Relaxed surfaces of ThRu2Si2 (I4/mmm)

Miller indices refer to the conventional cell with roughly a = 4.2 Å, c = 9.8 Å. A slab's termination, or an adsorbate's site, needn't be the most stable one. Unless it was free, the lattice is the bulk crystal's, which may come from another functional.

A (001) slab (12 Ru, 12 Si and 6 Th atoms), relaxed in r2SCAN:
30
Lattice="5.9519 0 0 0 5.9519 0 0 0 30.2356" pbc="T T F"
Th 0 0 8.257
Si 2.976 0 9.093
Si 0 2.976 9.101
Ru 1.505 1.506 10.238
Ru 4.447 1.506 10.238
Ru 1.505 4.446 10.238
Ru 4.447 4.446 10.238
Si 0 0 11.384
Si 2.976 2.976 11.432
Th 2.976 0 12.682
Th 0 2.976 12.711
Si 0 0 13.987
Si 2.976 2.976 13.971
Ru 1.493 1.488 15.118
Ru 4.459 1.488 15.118
Ru 1.493 4.464 15.118
Ru 4.459 4.464 15.118
Si 0 2.976 16.249
Si 2.976 0 16.264
Th 0 0 17.525
Th 2.976 2.976 17.553
Si 2.976 0 18.803
Si 0 2.976 18.852
Ru 1.505 1.47 19.998
Ru 4.447 1.47 19.998
Ru 1.505 4.482 19.998
Ru 4.447 4.482 19.998
Si 0 0 21.135
Si 2.976 2.976 21.142
Th 0 2.976 21.979

A (001) slab (6 Ru, 6 Si and 3 Th atoms), relaxed in r2SCAN with the first 5 atoms held:
15
Lattice="4.2086 0 0 0 4.2086 0 0 0 28.9335" pbc="T T F"
Si 2.104 2.104 12.682
Ru 2.104 0 13.816
Ru 0 2.104 13.816
Si 0 0 14.95
Th 2.104 2.104 16.252
Si 0 0 7.96
Ru 2.104 0 9.002
Ru 0 2.104 9.002
Si 2.104 2.104 10.065
Th 0 0 11.319
Si 0 0 17.482
Ru 2.104 0 18.72
Ru 0 2.104 18.72
Si 2.104 2.104 19.936
Th 0 0 20.789

A (105) slab (24 Ru, 24 Si and 12 Th atoms), relaxed in r2SCAN:
60
Lattice="8.4172 0 0 -2.1043 11.5947 0 0 0 26.2302" pbc="T T F"
Th 0 0.162 8.233
Si 2.139 2.524 8.2
Si 6.276 2.518 8.195
Ru 2.101 4.844 8.427
Ru 6.314 4.835 8.412
Ru -0.001 2.977 9.162
Ru 4.208 2.953 9.228
Si -0.007 5.44 9.255
Si 4.214 5.365 9.314
Th 2.117 7.784 9.749
Th 6.305 7.798 9.779
Si 0.028 10.164 9.814
Si 4.181 10.168 9.809
Ru 2.101 1.001 10
Ru 6.316 1.002 10.003
Ru 2.105 10.697 10.864
Ru 6.313 10.686 10.885
Si 0.002 1.499 11.073
Si 4.208 1.469 11.074
Th 2.109 3.99 11.269
Th 6.307 3.983 11.262
Si -0.002 6.411 11.634
Si 4.21 6.412 11.661
Ru -0.009 8.804 11.791
Ru 4.217 8.801 11.785
Ru 2.1 6.9 12.643
Ru 6.317 6.877 12.659
Si 2.105 9.301 12.818
Si 6.312 9.259 12.861
Th 2.079 0.137 13.115
Th 6.339 0.138 13.115
Si 0 2.611 13.37
Si 4.208 2.568 13.412
Ru -0.004 4.993 13.571
Ru 4.213 4.97 13.587
Ru 2.096 3.069 14.445
Ru 6.322 3.065 14.439
Si 2.103 5.458 14.569
Si 6.315 5.458 14.596
Th 0.006 7.887 14.968
Th 4.204 7.879 14.962
Si 2.105 10.401 15.156
Si 6.311 10.371 15.158
Ru 0 1.184 15.345
Ru 4.208 1.173 15.366
Ru -0.003 10.868 16.227
Ru 4.212 10.869 16.23
Si 2.132 1.701 16.421
Si 6.285 1.706 16.416
Th 0.008 4.072 16.452
Th 4.196 4.086 16.481
Si 2.099 6.505 16.916
Si 6.319 6.43 16.975
Ru 2.105 8.917 17.002
Ru 6.314 8.893 17.068
Ru -0.001 7.035 17.819
Ru 4.212 7.026 17.804
Th 0 0.113 17.997
Si 4.174 9.346 18.031
Si 0.037 9.352 18.035
